Relaxed structures from a DFT study of Ga on Zr's site in HfZrO4 (P21)

They can include metastable forms and reference structures, such as a clean host or a free molecule. Learned potentials proposed many of the starting structures, and made any amorphous part.

A periodic cell (GaHf16O64Zr15, charge +1), relaxed in HSE06:
96
Lattice="-0.0046 0 10.5321 10.0993 0 5.2652 -0.0023 10.1551 5.266" pbc="T T T"
O 2.138 0.703 1.907
Ga 0.907 2.275 2.402
Zr 3.839 0.007 2.791
O 0.162 1.319 3.82
O 0.189 6.374 3.842
O 5.236 1.264 3.878
O 0.105 3.875 4.17
O 2.833 0.841 4.505
O 2.84 5.781 4.48
O 7.918 0.743 4.552
Hf 3.936 2.442 5.258
Hf 1.186 0.029 5.418
Hf 1.168 5.089 5.434
O 2.23 3.297 5.911
O 7.215 3.252 5.964
O 2.199 8.338 5.974
O 4.906 1.228 6.512
O 9.879 1.233 6.451
O 4.861 6.316 6.462
O 4.878 3.769 6.745
O 7.232 0.703 7.194
O 2.239 0.796 7.159
O 2.195 5.819 7.184
O 7.216 5.762 7.183
Zr 1.179 7.622 7.738
Zr 1.194 2.547 7.751
Zr 6.281 2.529 7.761
Zr 6.237 7.589 7.752
Zr 8.957 5.046 8.083
Zr 3.856 5.085 8.091
O 7.941 3.244 8.611
O 2.849 8.375 8.63
O 7.906 8.362 8.623
O 2.839 3.297 8.729
O 0.183 1.291 9.105
O 5.253 1.253 9.136
O 5.21 6.337 9.124
O 0.171 6.362 9.139
O 5.273 3.797 9.336
O 0.178 8.911 9.34
O 5.213 8.879 9.346
O 0.184 3.82 9.384
O 7.92 0.717 9.837
O 2.861 0.768 9.822
O 2.82 5.849 9.812
O 7.906 5.83 9.804
Hf 3.997 2.496 10.337
Hf 8.933 2.547 10.39
Hf 3.849 7.623 10.369
Hf 8.936 7.61 10.358
Hf 1.125 5.138 10.726
Hf 6.26 5.077 10.708
Hf 6.259 10.112 10.693
O 7.261 3.288 11.26
O 7.256 8.343 11.253
O 2.213 8.45 11.256
O 2.397 3.427 11.418
O 9.945 1.278 11.732
O 9.907 6.346 11.748
O 4.871 6.351 11.738
O 4.874 1.256 11.758
O 4.917 3.816 11.961
O 9.95 3.803 12.023
O 4.882 8.871 11.971
O 9.924 8.871 11.953
O 2.207 5.952 12.381
O 7.236 0.749 12.459
O 7.233 5.813 12.455
O 2.48 3.352 12.868
Zr 6.225 2.531 13.021
Zr 6.244 7.622 13.012
Zr 1.173 7.659 13.004
Zr 3.876 5.176 13.24
Zr 8.919 0.006 13.333
Zr 8.91 5.093 13.346
Zr 8.9 10.135 13.337
Zr 3.867 10.127 13.352
O 7.863 3.311 13.919
O 7.921 8.335 13.897
O 2.862 8.363 13.901
O 5.237 6.333 14.37
O 4.961 3.787 14.593
O 0.172 8.905 14.59
O 5.228 8.872 14.619
O 7.887 5.819 15.102
Hf 8.919 2.541 15.633
Hf 3.87 7.585 15.639
Hf 8.912 7.626 15.639
Hf 6.21 5.047 15.976
Hf 1.193 10.135 15.97
Hf 6.248 10.12 15.995
O 7.241 8.347 16.533
O 9.89 6.346 17.019
O 9.987 3.744 17.247
O 4.866 8.862 17.236
O 9.915 8.896 17.21

A periodic cell (GaHf16O64Zr15, net moment 1 μB), relaxed in HSE06:
96
Lattice="-0.0046 0 10.5321 10.0993 0 5.2652 -0.0023 10.1551 5.266" pbc="T T T"
O 2.181 0.695 1.906
Ga 1.133 2.339 2.284
O 2.608 3.258 3.283
O 5.226 1.272 3.831
O 0.206 1.386 3.757
O 0.186 6.393 3.842
O 0.015 3.948 4.227
O 2.887 0.72 4.548
O 7.902 0.748 4.533
O 2.857 5.801 4.535
Hf 3.898 2.477 5.141
Hf 1.19 0.031 5.399
Hf 1.158 5.101 5.439
O 2.202 3.28 5.882
O 7.237 3.282 5.977
O 2.196 8.338 5.968
O 9.918 1.233 6.416
O 4.878 1.26 6.462
O 4.862 6.336 6.463
O 4.865 3.79 6.713
O 7.238 0.734 7.171
O 2.201 0.754 7.162
O 2.176 5.806 7.201
O 7.218 5.786 7.19
Zr 1.178 2.535 7.744
Zr 1.171 7.619 7.737
Zr 6.248 7.596 7.739
Zr 6.235 2.54 7.753
Zr 8.944 0.04 8.045
Zr 3.862 10.14 8.049
Zr 8.951 5.048 8.082
Zr 3.855 5.084 8.081
O 2.847 3.273 8.623
O 7.881 3.27 8.62
O 2.873 8.324 8.606
O 7.916 8.372 8.607
O 0.169 1.283 9.083
O 5.231 1.258 9.105
O 5.209 6.346 9.114
O 0.173 6.364 9.124
O 0.189 8.931 9.313
O 5.229 8.88 9.333
O 0.163 3.813 9.396
O 5.216 3.808 9.359
O 2.849 0.744 9.803
O 7.93 0.73 9.803
O 2.846 5.797 9.846
O 7.871 5.87 9.808
Hf 8.925 7.621 10.35
Hf 3.875 2.523 10.374
Hf 8.924 2.553 10.36
Hf 3.858 7.613 10.364
Hf 6.238 5.082 10.702
Hf 6.243 10.134 10.691
Hf 1.181 5.036 10.767
O 2.194 8.393 11.234
O 7.249 8.363 11.244
O 2.238 3.254 11.33
O 7.247 3.303 11.256
O 4.871 1.264 11.725
O 9.932 1.279 11.701
O 4.864 6.349 11.744
O 9.897 6.355 11.74
O 9.923 8.879 11.939
O 4.854 3.806 11.993
O 9.957 3.811 12.042
O 4.88 8.883 11.956
O 7.238 0.755 12.43
O 2.199 5.868 12.447
O 7.225 5.811 12.46
Zr 6.232 2.546 13.002
Zr 1.173 7.645 12.988
Zr 6.257 7.632 13.006
Zr 8.914 0.012 13.307
Zr 3.873 5.148 13.307
Zr 3.865 10.146 13.328
Zr 8.914 5.09 13.353
O 7.885 3.294 13.904
O 2.868 8.35 13.881
O 7.935 8.354 13.877
O 5.228 6.353 14.372
O 5.113 3.806 14.605
O 0.176 8.908 14.571
O 5.234 8.884 14.599
O 7.885 5.835 15.096
Hf 8.912 2.533 15.645
Hf 3.875 7.605 15.632
Hf 8.93 7.623 15.623
Hf 1.185 10.127 15.948
Hf 6.218 5.062 15.979
Hf 6.244 10.145 15.961
O 7.25 8.358 16.512
O 9.909 6.326 17.007
O 4.879 8.873 17.215
O 9.916 8.893 17.193
O 9.975 3.741 17.308

A periodic cell (GaHf16O64Zr15, charge -1), relaxed in HSE06:
96
Lattice="-0.0046 0 10.5321 10.0993 0 5.2652 -0.0023 10.1551 5.266" pbc="T T T"
O 2.194 0.701 1.905
Ga 1.291 2.415 2.357
O 2.765 3.237 3.34
O 5.229 1.262 3.828
O 0.235 1.391 3.776
O 0.174 6.392 3.836
O 0.014 3.945 4.229
O 7.901 0.748 4.544
O 2.882 0.704 4.555
O 2.844 5.813 4.563
Hf 3.813 2.526 5.06
Hf 1.177 0.035 5.405
Hf 1.158 5.081 5.447
O 2.18 3.281 5.99
O 7.257 3.3 5.983
O 2.193 8.345 5.965
O 9.929 1.241 6.439
O 4.855 1.272 6.454
O 4.859 6.347 6.46
O 4.863 3.812 6.688
O 2.175 0.731 7.176
O 7.236 0.742 7.168
O 2.167 5.811 7.21
O 7.216 5.79 7.192
Zr 6.22 2.548 7.727
Zr 1.176 7.624 7.731
Zr 6.243 7.598 7.734
Zr 1.184 2.545 7.753
Zr 3.865 0.005 8.049
Zr 8.959 0.064 8.041
Zr 3.867 10.144 8.046
Zr 8.948 5.041 8.076
Zr 3.851 5.079 8.069
O 2.865 3.268 8.62
O 7.877 3.259 8.619
O 2.875 8.321 8.599
O 7.916 8.368 8.601
O 0.169 1.282 9.104
O 5.238 1.261 9.101
O 5.204 6.346 9.103
O 0.169 6.367 9.118
O 5.22 3.809 9.34
O 0.186 8.934 9.308
O 5.231 8.877 9.332
O 0.159 3.818 9.39
O 2.855 0.744 9.802
O 7.94 0.724 9.806
O 2.845 5.799 9.844
O 7.867 5.868 9.81
Hf 3.869 2.533 10.376
Hf 8.928 2.554 10.358
Hf 3.858 7.606 10.367
Hf 8.915 7.621 10.351
Hf 6.226 5.08 10.699
Hf 6.221 10.154 10.694
Hf 1.182 5.034 10.762
O 2.183 8.377 11.225
O 7.236 8.36 11.238
O 2.219 3.263 11.26
O 7.25 3.296 11.254
O 4.877 1.262 11.72
O 9.919 1.28 11.72
O 4.861 6.341 11.726
O 9.897 6.352 11.736
O 9.921 8.885 11.94
O 4.875 3.801 11.965
O 9.933 3.809 12.044
O 4.871 8.883 11.953
O 7.235 0.739 12.431
O 2.179 5.849 12.458
O 7.223 5.801 12.458
Zr 6.237 2.545 13.005
Zr 1.168 7.64 12.989
Zr 6.239 7.611 13.003
Zr 8.914 0.017 13.321
Zr 3.808 5.033 13.331
Zr 8.908 5.084 13.353
O 7.9 3.275 13.904
O 2.86 8.355 13.872
O 7.927 8.353 13.865
O 5.199 6.331 14.363
O 5.183 3.796 14.6
O 0.175 8.909 14.577
O 5.232 8.879 14.589
O 7.88 5.842 15.089
Hf 3.865 7.602 15.614
Hf 8.924 7.629 15.613
Hf 8.931 2.531 15.671
Hf 6.213 5.071 15.97
Hf 1.182 10.15 15.959
Hf 6.242 10.146 15.951
O 7.243 8.354 16.502
O 9.896 6.331 16.999
O 4.881 8.88 17.21
O 9.91 8.895 17.194
O 10.004 3.748 17.327

A periodic cell (GaHf16O64Zr15, charge -2, net moment 1 μB), relaxed in HSE06:
96
Lattice="-0.0046 0 10.5321 10.0993 0 5.2652 -0.0023 10.1551 5.266" pbc="T T T"
O 2.204 0.632 1.914
Ga 1.423 2.403 2.455
O 2.973 3.233 3.343
O 0.19 6.391 3.842
O 0.177 1.263 3.928
O 5.246 1.271 3.857
O 0.027 3.935 4.187
O 7.895 0.725 4.546
O 2.885 0.713 4.57
O 2.862 5.799 4.566
Hf 3.868 2.541 5.085
Hf 1.155 0.043 5.423
Hf 6.235 0.003 5.448
Hf 1.156 5.081 5.431
O 7.182 3.227 5.952
O 2.175 3.265 5.957
O 2.178 8.317 5.958
O 9.862 1.22 6.445
O 4.85 1.26 6.48
O 4.862 6.345 6.467
O 4.854 3.815 6.683
O 2.164 0.718 7.191
O 7.215 0.71 7.197
O 2.163 5.79 7.203
O 7.221 5.782 7.196
Zr 6.225 2.535 7.726
Zr 1.183 2.557 7.746
Zr 1.185 7.618 7.733
Zr 6.248 7.6 7.736
Zr 3.856 0.006 8.067
Zr 8.965 0.057 8.066
Zr 8.957 5.041 8.056
Zr 3.854 5.082 8.072
Zr 3.884 10.146 8.077
O 2.902 3.247 8.588
O 7.895 3.247 8.598
O 2.891 8.313 8.598
O 7.927 8.353 8.595
O 0.179 1.291 9.132
O 5.219 1.266 9.116
O 5.214 6.349 9.104
O 0.161 6.355 9.113
O 0.225 3.812 9.294
O 5.235 3.815 9.333
O 0.206 8.883 9.313
O 5.242 8.876 9.341
O 2.847 0.744 9.822
O 7.884 0.736 9.815
O 2.845 5.815 9.822
O 7.875 5.869 9.813
Hf 8.921 7.622 10.348
Hf 3.865 2.546 10.372
Hf 8.938 2.546 10.354
Hf 3.858 7.604 10.368
Hf 1.156 0.012 10.721
Hf 6.224 -0.001 10.699
Hf 1.153 5.045 10.746
Hf 6.238 5.08 10.698
O 2.223 3.314 11.214
O 2.189 8.369 11.231
O 7.239 8.351 11.237
O 7.255 3.293 11.253
O 4.862 1.272 11.741
O 4.875 6.348 11.721
O 9.899 6.35 11.733
O 9.895 1.299 11.78
O 4.896 3.813 11.951
O 9.936 3.82 11.994
O 4.871 8.882 11.963
O 9.924 8.874 11.952
O 7.215 0.725 12.449
O 2.18 5.828 12.462
O 7.227 5.801 12.463
Zr 6.242 2.552 13.009
Zr 6.242 7.619 13.006
Zr 1.169 7.651 12.983
Zr 8.913 0.036 13.345
Zr 3.839 5.047 13.332
Zr 8.924 5.078 13.337
O 7.934 3.264 13.886
O 2.874 8.341 13.875
O 7.928 8.346 13.871
O 5.215 6.348 14.373
O 5.269 3.814 14.597
O 0.177 8.914 14.581
O 5.23 8.885 14.598
O 7.898 5.827 15.094
Hf 3.864 7.603 15.623
Hf 8.926 7.629 15.617
Hf 8.948 2.563 15.669
Hf 6.231 5.068 15.976
O 7.236 8.347 16.502
O 9.93 6.414 17.015
O 9.738 3.927 17.053
O 4.876 8.878 17.222
O 9.911 8.931 17.197

A periodic cell (GaHf16O64Zr15, charge -3), relaxed in HSE06:
96
Lattice="-0.0046 0 10.5321 10.0993 0 5.2652 -0.0023 10.1551 5.266" pbc="T T T"
O 2.186 0.392 1.903
Ga 1.312 2.515 2.548
O 3.122 3.302 3.375
O 0.203 6.385 3.847
O 5.252 1.284 3.883
O 0.082 1.185 4.021
O 7.878 0.715 4.538
O 2.871 0.731 4.571
O 2.878 5.792 4.576
Hf 3.901 2.564 5.088
Hf 1.147 0.039 5.436
Hf 1.166 5.083 5.447
Hf 6.224 0.008 5.454
O 2.168 3.25 5.937
O 2.134 8.211 5.915
O 7.18 3.202 5.962
O 9.786 1.158 6.423
O 4.845 1.259 6.499
O 4.869 6.344 6.477
O 4.863 3.821 6.672
O 2.154 0.703 7.2
O 7.193 0.688 7.211
O 2.163 5.76 7.216
O 7.227 5.782 7.212
Zr 6.229 2.526 7.731
Zr 1.196 7.617 7.732
Zr 6.246 7.608 7.741
Zr 1.192 2.554 7.756
Zr 3.852 0.014 8.078
Zr 8.951 0.037 8.075
Zr 8.96 5.039 8.062
Zr 3.866 5.086 8.074
Zr 3.86 10.141 8.091
O 2.944 3.228 8.538
O 7.905 3.234 8.595
O 2.913 8.277 8.597
O 7.928 8.343 8.597
O 0.181 1.29 9.145
O 5.213 1.266 9.123
O 0.166 6.347 9.115
O 5.231 6.351 9.112
O 0.256 3.806 9.288
O 5.257 3.825 9.327
O 0.221 8.854 9.313
O 5.246 8.88 9.342
O 10.073 3.955 9.509
O 7.82 0.743 9.816
O 2.834 0.755 9.832
O 2.854 5.844 9.803
O 7.883 5.869 9.818
Hf 8.921 2.524 10.383
Hf 3.885 2.557 10.364
Hf 3.861 7.606 10.369
Hf 8.926 7.615 10.356
Hf 6.199 0 10.714
Hf 1.166 5.063 10.738
Hf 6.247 5.087 10.707
O 2.314 3.436 11.113
O 7.237 8.347 11.237
O 2.188 8.367 11.23
O 7.259 3.298 11.266
O 9.897 6.334 11.74
O 4.897 6.361 11.717
O 4.843 1.282 11.766
O 9.884 1.3 11.82
O 4.931 3.826 11.949
O 9.948 3.812 12.012
O 9.906 8.84 11.957
O 4.866 8.887 11.967
O 7.203 0.716 12.457
O 2.195 5.849 12.466
O 7.24 5.807 12.473
Zr 6.243 2.558 13.029
Zr 6.241 7.626 13.007
Zr 1.17 7.658 12.985
Zr 3.865 5.06 13.339
Zr 8.94 5.07 13.338
Zr 8.909 0.041 13.358
O 7.967 3.246 13.881
O 2.88 8.344 13.874
O 7.927 8.341 13.88
O 5.232 6.366 14.387
O 5.374 3.83 14.597
O 0.169 8.907 14.578
O 5.229 8.893 14.597
O 7.913 5.822 15.104
Hf 3.864 7.597 15.623
Hf 8.933 7.622 15.624
Hf 8.955 2.556 15.665
Hf 6.25 5.072 15.987
Hf 1.143 10.147 16.006
O 7.23 8.338 16.503
O 9.681 3.976 16.992
O 9.937 6.434 17.032
O 4.859 8.87 17.219
O 9.902 8.937 17.196

A periodic cell (GaHf16O64Zr15, charge +1), relaxed in DD-RSH-CAM:
96
Lattice="-0.0046 0 10.5321 10.0993 0 5.2652 -0.0023 10.1551 5.266" pbc="T T T"
O 2.156 0.726 1.887
Ga 0.919 2.252 2.372
O 0.147 1.32 3.791
O 0.171 6.373 3.826
O 5.22 1.261 3.86
O 0.078 3.886 4.195
O 7.898 0.759 4.534
O 2.824 0.853 4.494
Hf 3.934 2.433 5.268
Hf 1.196 0.018 5.413
Hf 1.173 5.081 5.435
O 2.245 3.316 5.924
O 7.231 3.267 5.982
O 2.216 8.352 5.992
O 9.896 1.22 6.425
O 4.875 6.308 6.446
O 4.923 1.216 6.499
O 4.891 3.76 6.763
O 2.265 0.82 7.143
O 7.256 0.725 7.181
O 2.215 5.842 7.171
O 7.231 5.779 7.172
Zr 1.185 7.61 7.745
Zr 1.198 2.533 7.756
Zr 6.285 2.518 7.765
Zr 6.241 7.576 7.758
Zr 8.953 5.034 8.082
Zr 3.85 5.073 8.088
Zr 3.834 10.154 8.056
O 7.919 3.267 8.626
O 2.827 8.401 8.647
O 7.885 8.382 8.64
O 2.822 3.314 8.736
O 5.233 1.248 9.118
O 0.165 1.284 9.08
O 5.191 6.33 9.105
O 0.156 6.356 9.125
O 0.164 3.815 9.401
O 5.258 3.788 9.353
O 0.163 8.907 9.359
O 5.198 8.872 9.369
O 7.902 0.737 9.819
O 2.844 0.782 9.805
O 7.886 5.85 9.792
O 2.8 5.868 9.793
Hf 3.987 2.481 10.338
Hf 8.93 2.537 10.387
Hf 3.842 7.611 10.374
Hf 8.93 7.598 10.363
Hf 1.127 5.129 10.721
Hf 6.265 5.062 10.707
Hf 6.264 10.1 10.692
O 7.282 3.306 11.276
O 7.276 8.363 11.274
O 2.233 8.467 11.274
O 2.406 3.445 11.418
O 4.888 1.247 11.743
O 9.964 1.271 11.71
O 4.879 6.337 11.727
O 9.92 6.341 11.736
O 4.934 3.805 11.983
O 9.969 3.799 12.045
O 4.901 8.859 11.996
O 9.944 8.865 11.976
O 7.255 0.766 12.443
O 7.25 5.83 12.443
O 2.225 5.967 12.366
O 2.471 3.364 12.856
Zr 6.232 2.517 13.022
Zr 1.177 7.646 13.011
Zr 6.253 7.61 13.02
Zr 3.878 5.168 13.233
Zr 8.907 5.08 13.343
Zr 3.864 10.115 13.345
Zr 8.9 10.127 13.333
O 7.841 3.33 13.933
O 2.841 8.382 13.917
O 7.902 8.358 13.916
O 5.221 6.333 14.351
O 4.948 3.789 14.616
O 0.156 8.897 14.606
O 5.212 8.868 14.639
O 2.82 5.797 14.996
O 7.869 5.84 15.086
Hf 8.909 2.529 15.635
Hf 3.865 7.573 15.642
Hf 8.906 7.616 15.644
Hf 6.215 5.037 15.973
Hf 1.2 10.117 15.963
Hf 6.253 10.108 15.993
O 7.259 8.364 16.551
O 9.903 6.335 17.006
O 9.933 8.888 17.232
O 9.995 3.728 17.264
O 4.884 8.855 17.261
Zr 8.912 10.147 18.594

A periodic cell (GaHf16O64Zr15, net moment 1 μB), relaxed in DD-RSH-CAM:
96
Lattice="-0.0046 0 10.5321 10.0993 0 5.2652 -0.0023 10.1551 5.266" pbc="T T T"
O 2.202 0.724 1.889
Ga 1.131 2.326 2.265
O 2.599 3.252 3.294
O 0.188 1.386 3.729
O 5.207 1.269 3.811
O 0.168 6.389 3.823
O 0 3.951 4.246
O 2.874 0.73 4.538
O 7.882 0.766 4.514
O 2.842 5.815 4.52
Hf 3.889 2.464 5.15
Hf 1.201 0.014 5.4
Hf 1.164 5.092 5.447
O 2.216 3.299 5.902
O 7.256 3.297 5.993
O 2.214 8.358 5.985
O 9.935 1.226 6.394
O 4.896 1.25 6.446
O 4.88 6.327 6.445
O 4.884 3.783 6.736
O 2.224 0.777 7.145
O 7.263 0.757 7.155
O 2.199 5.832 7.188
O 7.239 5.808 7.177
Zr 1.183 2.522 7.747
Zr 1.175 7.607 7.742
Zr 6.254 7.584 7.743
Zr 6.24 2.525 7.756
Zr 8.943 0.033 8.042
Zr 3.857 10.129 8.048
Zr 8.949 5.037 8.081
Zr 3.851 5.069 8.08
O 2.829 3.292 8.629
O 7.861 3.294 8.636
O 2.851 8.347 8.623
O 7.895 8.392 8.623
O 5.217 1.247 9.083
O 0.148 1.277 9.056
O 5.192 6.34 9.092
O 0.148 6.365 9.099
O 0.174 8.928 9.332
O 0.139 3.811 9.415
O 5.199 3.801 9.38
O 5.212 8.875 9.354
O 2.832 0.759 9.785
O 7.91 0.752 9.784
O 2.829 5.815 9.83
O 7.853 5.887 9.795
Hf 3.863 2.509 10.372
Hf 8.918 2.543 10.358
Hf 3.854 7.598 10.366
Hf 8.919 7.609 10.353
Hf 6.242 5.07 10.7
Hf 6.248 10.122 10.689
Hf 1.19 5.017 10.762
O 2.238 3.262 11.315
O 7.263 3.32 11.272
O 2.214 8.405 11.252
O 7.268 8.382 11.262
O 4.886 1.258 11.706
O 9.951 1.273 11.678
O 4.876 6.338 11.73
O 9.912 6.352 11.724
O 4.864 3.795 12.018
O 4.9 8.875 11.981
O 9.944 8.876 11.961
O 9.974 3.807 12.063
O 7.258 0.775 12.415
O 7.244 5.831 12.448
O 2.217 5.876 12.435
Zr 6.235 2.531 13.005
Zr 1.177 7.631 12.993
Zr 6.266 7.62 13.011
Zr 3.879 5.146 13.306
Zr 3.861 10.134 13.323
Zr 8.909 5.079 13.351
O 7.859 3.317 13.92
O 2.849 8.368 13.896
O 7.915 8.379 13.892
O 5.213 6.352 14.353
O 5.093 3.806 14.628
O 0.16 8.901 14.59
O 5.217 8.878 14.619
O 7.866 5.856 15.08
Hf 8.904 2.518 15.643
Hf 3.87 7.594 15.637
Hf 8.926 7.612 15.627
Hf 1.192 10.114 15.943
Hf 6.226 5.047 15.98
Hf 6.249 10.134 15.96
O 7.269 8.377 16.529
O 9.928 6.316 16.992
O 4.897 8.867 17.239
O 9.933 8.883 17.215
O 9.991 3.731 17.332
Zr 8.906 10.152 18.569

A periodic cell (GaHf16O64Zr15, charge -1), relaxed in DD-RSH-CAM:
96
Lattice="-0.0046 0 10.5321 10.0993 0 5.2652 -0.0023 10.1551 5.266" pbc="T T T"
O 2.216 0.732 1.889
Ga 1.29 2.408 2.354
O 2.741 3.254 3.355
O 5.211 1.253 3.803
O 0.22 1.387 3.753
O 0.154 6.385 3.812
O 2.864 0.719 4.539
O 7.88 0.767 4.525
O 2.824 5.831 4.546
Hf 3.808 2.511 5.061
Hf 1.183 0.018 5.406
Hf 1.165 5.066 5.449
O 2.2 3.302 6.007
O 7.277 3.319 6.001
O 2.214 8.366 5.982
O 9.946 1.233 6.418
O 4.875 1.264 6.432
O 4.879 6.339 6.438
O 4.883 3.807 6.714
O 2.2 0.754 7.159
O 7.261 0.766 7.151
O 2.192 5.836 7.193
O 7.239 5.814 7.175
Zr 6.224 2.533 7.729
Zr 1.18 7.611 7.733
Zr 6.248 7.584 7.736
Zr 1.19 2.529 7.754
Zr 8.96 0.054 8.04
Zr 3.861 10.132 8.043
Zr 8.945 5.026 8.073
Zr 3.847 5.064 8.069
O 2.841 3.291 8.637
O 7.852 3.286 8.635
O 2.852 8.345 8.616
O 7.892 8.391 8.618
O 0.151 1.275 9.08
O 5.22 1.253 9.077
O 5.187 6.338 9.079
O 0.148 6.361 9.092
O 0.167 8.927 9.329
O 0.139 3.812 9.413
O 5.2 3.801 9.362
O 5.21 8.87 9.353
O 10.087 3.95 9.521
O 7.92 0.743 9.787
O 2.836 0.764 9.784
O 2.825 5.819 9.827
O 7.847 5.887 9.793
Hf 3.864 2.517 10.377
Hf 8.921 2.538 10.358
Hf 3.852 7.59 10.367
Hf 8.91 7.608 10.353
Hf 6.232 5.064 10.698
Hf 6.227 10.139 10.692
Hf 1.188 5.018 10.763
O 2.203 8.395 11.244
O 2.241 3.283 11.275
O 7.269 3.315 11.273
O 7.255 8.379 11.255
O 4.897 1.254 11.698
O 9.938 1.272 11.698
O 4.881 6.333 11.704
O 9.917 6.345 11.716
O 4.892 3.792 11.989
O 4.889 8.875 11.977
O 9.939 8.878 11.964
O 9.953 3.803 12.069
O 7.26 0.762 12.414
O 7.247 5.826 12.441
O 2.203 5.868 12.442
Zr 6.24 2.529 13.007
Zr 1.172 7.624 12.992
Zr 6.243 7.597 13.007
Zr 8.91 0.001 13.319
Zr 3.8 5.012 13.331
Zr 3.86 10.146 13.313
Zr 8.903 5.069 13.351
O 7.875 3.3 13.919
O 2.837 8.378 13.888
O 7.905 8.38 13.88
O 5.18 6.322 14.338
O 5.165 3.788 14.622
O 0.156 8.902 14.6
O 5.213 8.871 14.61
O 7.86 5.864 15.071
Hf 3.86 7.587 15.615
Hf 8.919 7.616 15.613
Hf 8.925 2.514 15.672
Hf 6.247 10.131 15.949
Hf 6.219 5.057 15.968
Hf 1.188 10.137 15.959
O 7.263 8.374 16.519
O 9.915 6.323 16.977
O 4.899 8.872 17.234
O 9.927 8.885 17.218
O 10.019 3.744 17.35

A periodic cell (GaHf16O64Zr15, charge -2, net moment 1 μB), relaxed in DD-RSH-CAM:
96
Lattice="-0.0046 0 10.5321 10.0993 0 5.2652 -0.0023 10.1551 5.266" pbc="T T T"
O 2.235 0.657 1.891
Ga 1.444 2.386 2.457
O 2.963 3.255 3.365
O 5.23 1.264 3.834
O 0.17 6.385 3.816
O 0.155 1.242 3.922
O 7.875 0.748 4.531
O 2.841 5.817 4.548
O 2.865 0.731 4.554
Hf 3.866 2.527 5.091
Hf 1.159 0.029 5.426
Hf 1.159 5.068 5.433
O 7.194 3.241 5.967
O 2.191 3.285 5.972
O 2.197 8.334 5.974
O 9.867 1.198 6.424
O 4.882 6.338 6.444
O 4.87 1.252 6.458
O 4.869 3.807 6.706
O 2.186 0.743 7.175
O 7.236 0.732 7.183
O 2.187 5.813 7.185
O 7.244 5.805 7.178
Zr 6.225 2.519 7.728
Zr 1.188 7.603 7.738
Zr 6.253 7.587 7.741
Zr 1.186 2.544 7.752
Zr 8.96 0.041 8.062
Zr 8.951 5.028 8.053
Zr 3.851 5.07 8.069
Zr 3.884 10.132 8.079
O 2.881 3.27 8.602
O 7.871 3.27 8.612
O 2.868 8.338 8.613
O 7.905 8.376 8.611
O 0.165 1.282 9.114
O 5.202 1.257 9.092
O 0.141 6.345 9.088
O 5.197 6.341 9.079
O 0.212 3.8 9.312
O 0.189 8.873 9.335
O 5.218 3.809 9.356
O 5.224 8.87 9.364
O 10.094 3.942 9.479
O 2.827 0.763 9.804
O 7.859 0.758 9.796
O 2.826 5.837 9.803
O 7.85 5.89 9.796
Hf 3.864 2.531 10.369
Hf 8.928 2.529 10.36
Hf 3.854 7.592 10.368
Hf 8.915 7.606 10.351
Hf 1.159 5.034 10.74
Hf 6.241 5.069 10.698
Hf 6.238 10.145 10.712
O 2.251 3.336 11.228
O 2.208 8.387 11.247
O 7.272 3.312 11.27
O 7.259 8.37 11.252
O 4.883 1.267 11.721
O 4.894 6.344 11.696
O 9.918 6.343 11.712
O 9.913 1.294 11.764
O 4.914 3.805 11.976
O 9.955 3.813 12.017
O 4.888 8.875 11.989
O 9.945 8.863 11.977
O 7.24 0.75 12.433
O 2.201 5.846 12.446
O 7.249 5.824 12.447
Zr 6.248 2.539 13.015
Zr 1.172 7.639 12.984
Zr 6.245 7.607 13.007
Zr 8.91 0.026 13.345
Zr 3.838 5.036 13.33
Zr 8.919 5.064 13.331
Zr 3.849 10.148 13.326
O 7.915 3.289 13.902
O 2.852 8.363 13.89
O 7.905 8.369 13.886
O 5.199 6.341 14.348
O 5.254 3.805 14.618
O 0.157 8.904 14.604
O 5.211 8.879 14.623
O 7.88 5.844 15.08
Hf 3.859 7.588 15.623
Hf 8.921 7.615 15.617
Hf 8.945 2.55 15.671
Hf 6.236 5.051 15.973
Hf 1.16 10.15 15.984
Hf 6.226 10.141 15.965
O 7.256 8.366 16.517
O 9.957 6.414 16.989
O 9.737 3.929 17.054
O 4.893 8.87 17.247
O 9.926 8.926 17.221
